Relaxed structures from a DFT study of the ligand transfer F* + Si(CH3)4 → CH3* + SiF(CH3)3, which hands CH3 to a top Zr atom (originally bonded to 6 F) on β-ZrF4(-111)

They can include metastable forms and reference structures, such as a clean host or a free molecule. Learned potentials proposed many of the starting structures, and made any amorphous part.

A slab (C4F108H12SiZr27), relaxed in r2SCAN+rVV10 with the first 40 atoms held:
152
Lattice="12.5928 0 0 -5.6259 14.2797 0 0 0 27.5" pbc="T T F"
F 6.562 5.092 6
F 6.148 13.282 6.017
F -0.37 8.184 6.238
F 1.135 10.67 6.421
F 6.27 8.835 6.526
F -0.159 4.394 6.559
F 0.443 13.901 6.705
F 3.51 0.959 6.776
F 0.489 1.557 6.794
F 4.364 11.042 6.801
F -3.847 11.376 6.829
F 8.179 2.036 6.931
F 2.119 6.652 6.933
F -2.265 6.295 7.135
F 5.268 2.695 7.272
Zr 12.093 0.12 7.498
Zr 0.02 9.569 7.461
F -1.667 10.677 7.642
F 10.385 1.208 7.726
Zr 5.885 4.556 7.659
F 4.163 5.598 7.713
Zr 5.387 9.849 7.846
Zr 4.942 0.502 7.925
Zr -1.109 5.087 8.024
F 9.955 3.728 8.215
F 3.912 8.376 8.154
F -2.123 13.208 8.306
F -4.617 13.315 8.34
F 6.993 10.913 8.529
F 7.528 3.866 8.616
F 1.436 8.527 8.563
Zr -3.421 11.593 8.655
F 5.202 13.104 8.728
Zr 8.681 2.07 8.759
F 0.542 6.084 8.799
Zr 2.582 6.747 8.757
F -1.248 8.412 8.835
F 6.688 1.378 8.873
F 6.454 6.139 8.859
F 0.396 10.797 9.154
F 6.278 8.592 9.332
F -0.28 3.618 9.371
F -3.404 9.606 9.402
F 8.811 0.096 9.463
F -0.17 0.947 9.477
F 4.399 10.834 9.534
F 0.052 13.415 9.466
F 4.042 1.559 9.575
F 5.013 3.983 9.569
F 2.645 4.789 9.681
F -1.959 6.074 9.757
F 4.332 6.814 10.074
F 8.296 7.268 10.126
F 10.355 2.157 10.171
F -1.763 11.546 10.172
F 2.148 12.142 10.181
F 1.729 2.494 10.373
Zr -2.415 7.994 10.416
Zr 4.075 12.694 10.384
F -4.273 12.041 10.615
Zr 6.248 7.141 10.72
F 7.938 2.645 10.798
Zr 3.617 3.167 10.767
F 1.872 7.262 10.809
Zr 0.134 11.92 10.834
Zr -0.32 2.308 10.957
F -0.48 7.887 11.145
F 5.959 12.772 11.112
F 6.791 5.162 11.22
F 0.801 9.95 11.437
F 5.646 8.982 11.598
F 5.588 2.806 11.655
F -0.846 4.26 11.717
F -2.525 9.365 11.836
F -0.49 13.797 11.85
F 0.297 0.48 11.874
F 3.738 14.075 11.897
F 4.015 11.327 11.991
F 9.229 4.318 12.121
F -2.535 6.715 12.129
F 3.453 1.715 12.204
F 3.505 4.617 12.151
F 3.127 8.942 12.191
F -3.103 13.619 12.317
F 5.049 6.667 12.427
F 7.478 7.377 12.396
F 10.867 1.943 12.509
Zr 7.288 3.626 12.482
Zr 1.082 8.194 12.489
F -1.004 11.429 12.528
F 1.445 12.144 12.491
Zr 7.556 12.767 12.512
F 0.903 2.778 12.645
F 6.303 11.138 13.099
F -3.756 11.182 13.096
F -0.113 6.52 13.188
Zr -1.755 5.16 13.319
Zr 4.735 9.732 13.27
F 8.158 2.005 13.384
F 2.34 6.723 13.391
Zr 4.106 0.043 13.529
F -0.71 8.901 13.557
F 5.584 13.559 13.584
F 5.542 4.23 13.657
F 7.784 5.182 13.839
Zr 9.913 0.729 13.878
F 1.602 9.684 13.934
Zr 4.068 5.73 14.04
Zr -2.099 10.393 14.006
F 9.117 8.757 14.117
F 5.084 1.519 14.246
F 6.47 8.866 14.181
F -4.713 13.261 14.319
F 2.908 13.496 14.286
F 10.109 3.713 14.373
F 2.728 4.005 14.416
F -0.091 4.354 14.44
F 4.102 8.197 14.368
F 0.269 13.399 14.359
F 2.473 1.134 14.521
Zr 7.788 7.231 14.502
F 3.653 10.975 14.489
F -2.126 12.64 14.483
F 9.805 6.376 14.626
Zr 1.606 11.788 14.554
F -0.522 1.565 14.662
Zr 1.134 2.688 14.741
F 5.896 6.434 14.847
F -0.228 10.982 14.945
H 7.061 11.056 15.618
F 9.593 1.225 15.652
F 3.574 5.93 15.839
F -2.554 10.359 15.83
H 6.143 13.828 16.203
F 7.917 7.412 16.363
F 1.913 11.959 16.397
F 1.194 2.865 16.61
C 6.839 10.756 16.645
H -3.561 13.174 16.643
H 5.807 10.391 16.687
H 7.498 9.924 16.9
H 4.846 13.213 17.242
C 5.885 13.554 17.229
C -3.776 12.872 17.67
H 11.569 0.181 17.835
Si 7.068 12.219 17.796
H -3.039 12.118 17.953
H -3.639 13.742 18.318
H 5.661 11.342 19.644
C 6.689 11.699 19.551
H 7.351 10.892 19.874
H 6.816 12.531 20.249

A slab (C4F108H12SiZr27), relaxed in r2SCAN+rVV10 with the first 40 atoms held:
152
Lattice="12.5928 0 0 -5.6259 14.2797 0 0 0 27.5" pbc="T T F"
F 6.562 5.092 6
F 6.148 13.282 6.017
F -0.37 8.184 6.238
F 1.135 10.67 6.421
F 6.27 8.835 6.526
F -0.159 4.394 6.559
F 0.443 13.901 6.705
F 3.51 0.959 6.776
F 0.489 1.557 6.794
F 4.364 11.042 6.801
F -3.847 11.376 6.829
F 8.179 2.036 6.931
F 2.119 6.652 6.933
F -2.265 6.295 7.135
F 5.268 2.695 7.272
Zr 12.093 0.12 7.498
Zr 0.02 9.569 7.461
F -1.667 10.677 7.642
F 10.385 1.208 7.726
Zr 5.885 4.556 7.659
F 4.163 5.598 7.713
Zr 5.387 9.849 7.846
Zr 4.942 0.502 7.925
Zr -1.109 5.087 8.024
F 9.955 3.728 8.215
F 3.912 8.376 8.154
F -2.123 13.208 8.306
F -4.617 13.315 8.34
F 6.993 10.913 8.529
F 7.528 3.866 8.616
F 1.436 8.527 8.563
Zr -3.421 11.593 8.655
F 5.202 13.104 8.728
Zr 8.681 2.07 8.759
F 0.542 6.084 8.799
Zr 2.582 6.747 8.757
F -1.248 8.412 8.835
F 6.688 1.378 8.873
F 6.454 6.139 8.859
F 0.396 10.797 9.154
F 6.282 8.593 9.33
F -0.285 3.622 9.377
F -3.406 9.603 9.4
F 8.811 0.096 9.464
F -0.173 0.952 9.477
F 4.398 10.835 9.533
F 0.054 13.412 9.461
F 4.043 1.564 9.573
F 5.011 3.99 9.567
F 2.642 4.79 9.677
F -1.96 6.071 9.758
F 4.332 6.817 10.073
F 8.296 7.26 10.127
F 10.353 2.158 10.18
F -1.764 11.546 10.172
F 2.147 12.141 10.179
F 1.726 2.497 10.369
Zr -2.418 7.989 10.416
Zr 4.074 12.693 10.382
F -4.276 12.043 10.612
Zr 6.25 7.141 10.718
F 7.931 2.633 10.803
Zr 3.614 3.173 10.765
F 1.869 7.262 10.809
Zr 0.134 11.918 10.833
Zr -0.318 2.311 10.962
F -0.486 7.869 11.148
F 5.954 12.778 11.116
F 6.809 5.167 11.217
F 0.786 9.942 11.437
F 5.585 2.818 11.648
F 5.63 8.988 11.589
F -0.843 4.259 11.729
F -2.521 9.364 11.829
F -0.486 13.794 11.84
F 0.302 0.481 11.872
F 3.729 14.069 11.9
F 4.015 11.327 11.987
F 9.242 4.282 12.124
F 3.511 4.624 12.145
F -2.551 6.703 12.134
F 3.449 1.718 12.197
F 3.113 8.948 12.193
F -3.097 13.622 12.307
F 5.059 6.663 12.42
F 7.465 7.433 12.396
F 10.877 1.935 12.523
Zr 7.286 3.624 12.481
Zr 1.072 8.187 12.49
F -1.004 11.435 12.531
F 1.447 12.13 12.491
Zr 7.558 12.77 12.513
F 0.914 2.782 12.646
F 6.297 11.145 13.106
F -3.757 11.185 13.086
F -0.129 6.52 13.2
Zr -1.766 5.151 13.33
Zr 4.732 9.733 13.26
F 8.162 2.004 13.407
F 2.33 6.72 13.387
Zr 4.108 0.045 13.516
F -0.716 8.903 13.556
F 5.578 13.564 13.587
F 5.547 4.241 13.653
F 7.791 5.227 13.772
Zr 9.902 0.721 13.875
F 1.592 9.68 13.939
Zr 4.072 5.746 14.042
Zr -2.102 10.4 14.005
F 9.125 8.758 14.104
F 5.159 1.514 14.161
F 6.463 8.904 14.224
F 4.109 8.174 14.343
F -4.707 13.278 14.31
F 2.891 13.496 14.29
F 10.103 3.7 14.39
F 2.736 4.035 14.408
F -0.096 4.352 14.438
F 0.26 13.381 14.352
F 2.521 1.158 14.536
Zr 7.791 7.243 14.5
F 3.65 10.967 14.482
F -2.129 12.652 14.48
F 9.799 6.37 14.645
Zr 1.595 11.776 14.557
F -0.472 1.56 14.669
Zr 1.154 2.702 14.745
F 5.907 6.44 14.848
F -0.242 10.976 14.957
H 7.177 3.503 15.594
F 9.705 1.118 15.695
F 3.579 5.96 15.842
F -2.594 10.385 15.818
H 6.678 0.624 16.195
H 4.392 2.725 16.172
F 7.899 7.48 16.355
F 1.92 11.911 16.399
F 1.176 2.915 16.611
C 7.401 3.687 16.648
H 8.468 3.506 16.793
H 7.196 4.74 16.859
C 4.537 2.88 17.245
C 6.759 0.782 17.274
H 4.234 3.903 17.481
H 7.782 0.534 17.564
Si 6.328 2.553 17.693
H 6.092 0.07 17.766
H 3.858 2.207 17.774
C 6.614 2.895 19.507
H 7.657 2.724 19.782
H 6.369 3.93 19.758
H 5.996 2.248 20.134

A slab (C4F108H12SiZr27), relaxed in r2SCAN+rVV10 with the first 40 atoms held:
152
Lattice="12.5928 0 0 -5.6259 14.2797 0 0 0 27.5" pbc="T T F"
F 6.562 5.092 6
F 6.148 13.282 6.017
F -0.37 8.184 6.238
F 1.135 10.67 6.421
F 6.27 8.835 6.526
F -0.159 4.394 6.559
F 0.443 13.901 6.705
F 3.51 0.959 6.776
F 0.489 1.557 6.794
F 4.364 11.042 6.801
F -3.847 11.376 6.829
F 8.179 2.036 6.931
F 2.119 6.652 6.933
F -2.265 6.295 7.135
F 5.268 2.695 7.272
Zr 12.093 0.12 7.498
Zr 0.02 9.569 7.461
F -1.667 10.677 7.642
F 10.385 1.208 7.726
Zr 5.885 4.556 7.659
F 4.163 5.598 7.713
Zr 5.387 9.849 7.846
Zr 4.942 0.502 7.925
Zr -1.109 5.087 8.024
F 9.955 3.728 8.215
F 3.912 8.376 8.154
F -2.123 13.208 8.306
F -4.617 13.315 8.34
F 6.993 10.913 8.529
F 7.528 3.866 8.616
F 1.436 8.527 8.563
Zr -3.421 11.593 8.655
F 5.202 13.104 8.728
Zr 8.681 2.07 8.759
F 0.542 6.084 8.799
Zr 2.582 6.747 8.757
F -1.248 8.412 8.835
F 6.688 1.378 8.873
F 6.454 6.139 8.859
F 0.396 10.797 9.154
F 6.277 8.593 9.333
F -0.286 3.622 9.378
F -3.406 9.603 9.399
F 8.812 0.096 9.462
F -0.174 0.951 9.476
F 4.397 10.833 9.532
F 0.05 13.418 9.47
F 4.042 1.565 9.57
F 5.012 3.99 9.568
F 2.641 4.79 9.675
F -1.963 6.071 9.757
F 4.332 6.816 10.073
F 8.292 7.265 10.134
F 10.352 2.157 10.182
F -1.765 11.544 10.171
F 2.146 12.144 10.176
F 1.725 2.497 10.37
Zr -2.418 7.99 10.414
Zr 4.074 12.692 10.381
F -4.274 12.046 10.607
Zr 6.248 7.141 10.72
F 7.934 2.639 10.809
Zr 3.614 3.171 10.766
F 1.87 7.26 10.809
Zr 0.134 11.918 10.833
Zr -0.319 2.309 10.962
F -0.485 7.878 11.144
F 5.954 12.775 11.114
F 6.803 5.167 11.227
F 0.807 9.941 11.428
F 5.647 8.988 11.599
F 5.585 2.818 11.65
F -0.852 4.256 11.728
F -2.525 9.36 11.83
F 0.299 0.483 11.87
F -0.503 13.782 11.857
F 3.732 14.072 11.895
F 4.014 11.325 11.986
F 9.229 4.305 12.133
F 3.511 4.63 12.139
F -2.545 6.709 12.132
F 3.451 1.718 12.197
F 3.123 8.942 12.193
F -3.1 13.629 12.309
F 5.052 6.67 12.422
F 7.466 7.4 12.408
F 10.878 1.936 12.529
Zr 7.28 3.625 12.49
Zr 1.073 8.191 12.486
F -0.989 11.4 12.521
F 1.447 12.135 12.489
Zr -5.031 12.768 12.507
F 0.912 2.788 12.645
F 6.291 11.148 13.111
F -3.766 11.17 13.066
F -0.126 6.518 13.188
Zr -1.764 5.158 13.327
Zr 4.732 9.734 13.265
F 8.163 2.011 13.412
F 2.327 6.723 13.392
Zr 4.104 0.052 13.538
F -0.715 8.898 13.555
F 5.584 13.568 13.586
F 5.542 4.244 13.656
F 7.787 5.188 13.841
Zr 9.898 0.715 13.872
F 1.591 9.682 13.934
Zr 4.067 5.749 14.04
Zr -2.109 10.396 13.995
F 9.119 8.757 14.105
F 5.148 1.529 14.165
F 6.465 8.902 14.225
F -4.702 13.267 14.304
F 2.888 13.492 14.274
F 10.111 3.708 14.391
F 2.744 4.026 14.4
F -0.092 4.363 14.446
F 4.106 8.175 14.351
F -2.137 12.608 14.43
F 0.256 13.384 14.355
F 2.498 1.157 14.518
Zr 7.789 7.24 14.508
F 3.644 10.966 14.484
F 9.799 6.377 14.639
Zr 1.588 11.779 14.553
F -0.476 1.57 14.687
Zr 1.147 2.71 14.74
F 5.904 6.443 14.851
F -0.242 10.971 14.962
F 9.693 1.106 15.691
F 3.585 5.929 15.846
F -2.602 10.395 15.814
F 7.911 7.489 16.36
F 1.915 11.96 16.391
H 4.041 0.584 16.55
F 1.265 2.914 16.607
H -1.298 13.103 16.637
H -4.369 12.714 16.835
H 0.938 0.165 16.873
C -1.413 14.016 17.225
C -4.434 13.583 17.493
H -0.464 14.204 17.734
H -5.269 13.424 18.18
Si -2.838 13.835 18.438
H 2.549 1.993 18.857
H -2.497 11.423 18.91
C 2.679 1.105 19.481
C -2.539 12.334 19.514
H 3.582 1.246 20.079
H -1.603 12.411 20.072
H 1.832 1.06 20.169
H -3.346 12.21 20.241

A slab (CF107H3Zr27), relaxed in r2SCAN+rVV10 with the first 40 atoms held:
138
Lattice="12.5928 0 0 -5.6259 14.2797 0 0 0 27.5" pbc="T T F"
F 6.562 5.092 6
F 6.148 13.282 6.017
F -0.37 8.184 6.238
F 1.135 10.67 6.421
F 6.27 8.835 6.526
F -0.159 4.394 6.559
F 0.443 13.901 6.705
F 3.51 0.959 6.776
F 0.489 1.557 6.794
F 4.364 11.042 6.801
F -3.847 11.376 6.829
F 8.179 2.036 6.931
F 2.119 6.652 6.933
F -2.265 6.295 7.135
F 5.268 2.695 7.272
Zr 12.093 0.12 7.498
Zr 0.02 9.569 7.461
F -1.667 10.677 7.642
F 10.385 1.208 7.726
Zr 5.885 4.556 7.659
F 4.163 5.598 7.713
Zr 5.387 9.849 7.846
Zr 4.942 0.502 7.925
Zr -1.109 5.087 8.024
F 9.955 3.728 8.215
F 3.912 8.376 8.154
F -2.123 13.208 8.306
F -4.617 13.315 8.34
F 6.993 10.913 8.529
F 7.528 3.866 8.616
F 1.436 8.527 8.563
Zr -3.421 11.593 8.655
F 5.202 13.104 8.728
Zr 8.681 2.07 8.759
F 0.542 6.084 8.799
Zr 2.582 6.747 8.757
F -1.248 8.412 8.835
F 6.688 1.378 8.873
F 6.454 6.139 8.859
F 0.396 10.797 9.154
F -0.263 3.608 9.348
F 6.277 8.59 9.329
F -3.405 9.607 9.404
F 8.813 0.096 9.463
F -0.19 0.928 9.49
F 4.406 10.836 9.537
F 0.058 13.41 9.459
F 4.063 1.545 9.593
F 5.002 3.979 9.564
F 2.634 4.785 9.677
F -1.964 6.077 9.751
F 4.333 6.813 10.073
F 8.293 7.269 10.134
F 10.35 2.169 10.174
F -1.762 11.548 10.172
F 2.153 12.141 10.18
F 1.741 2.453 10.323
Zr -2.414 7.992 10.419
Zr 4.08 12.697 10.382
F -4.272 12.052 10.616
Zr 6.248 7.14 10.718
F 7.929 2.632 10.807
Zr 3.604 3.162 10.764
F 1.875 7.262 10.807
Zr 0.137 11.921 10.831
Zr -0.311 2.322 10.946
F -0.477 7.89 11.137
F 5.962 12.807 11.118
F 6.782 5.162 11.228
F 0.801 9.952 11.439
F 5.661 8.991 11.595
F 5.577 2.805 11.652
F -0.911 4.274 11.665
F -2.518 9.37 11.834
F -0.477 13.804 11.842
F 0.332 0.513 11.9
F 3.73 14.079 11.895
F 4.024 11.334 11.989
F 9.205 4.314 12.13
F 3.524 4.638 12.125
F -2.533 6.713 12.127
F 3.43 1.732 12.229
F 3.132 8.947 12.185
F -3.086 13.624 12.322
F 5.049 6.684 12.425
F 7.47 7.387 12.405
F 10.889 1.942 12.516
Zr 7.277 3.619 12.486
Zr 1.08 8.191 12.486
F -1.001 11.441 12.528
F 1.448 12.142 12.491
Zr -5.029 12.782 12.516
F 0.913 2.902 12.564
F -3.752 11.19 13.089
F 6.305 11.151 13.104
F -0.115 6.528 13.176
Zr -1.751 5.142 13.316
Zr 4.742 9.733 13.261
F 8.161 2.004 13.41
F 2.341 6.724 13.388
Zr 4.127 0.041 13.528
F -0.707 8.905 13.553
F 5.586 13.568 13.577
F 5.541 4.231 13.656
F 7.773 5.178 13.85
Zr 9.909 0.726 13.862
F 1.607 9.68 13.935
Zr 4.071 5.731 14.03
Zr -2.098 10.396 13.998
F 9.125 8.751 14.106
F 5.143 1.519 14.201
F 6.475 8.898 14.217
F -4.705 13.271 14.32
F 2.902 13.498 14.279
F 10.103 3.69 14.373
F 2.791 3.985 14.38
F -0.098 4.345 14.368
F 4.105 8.204 14.363
F 0.276 13.392 14.364
Zr 7.794 7.231 14.5
F 3.659 10.976 14.484
Zr 1.609 11.779 14.55
F -2.115 12.647 14.487
F 2.544 1.12 14.597
F -0.441 1.541 14.649
F 9.8 6.362 14.624
Zr 1.186 2.671 14.697
F 5.894 6.443 14.844
F -0.227 10.977 14.944
F 9.725 1.111 15.686
F 3.563 5.923 15.831
F -2.574 10.372 15.816
F 7.906 7.449 16.358
F 1.913 11.959 16.393
C 1.079 3.241 16.798
H 1.493 4.232 17.001
H 0.058 3.196 17.186
H 1.683 2.503 17.348
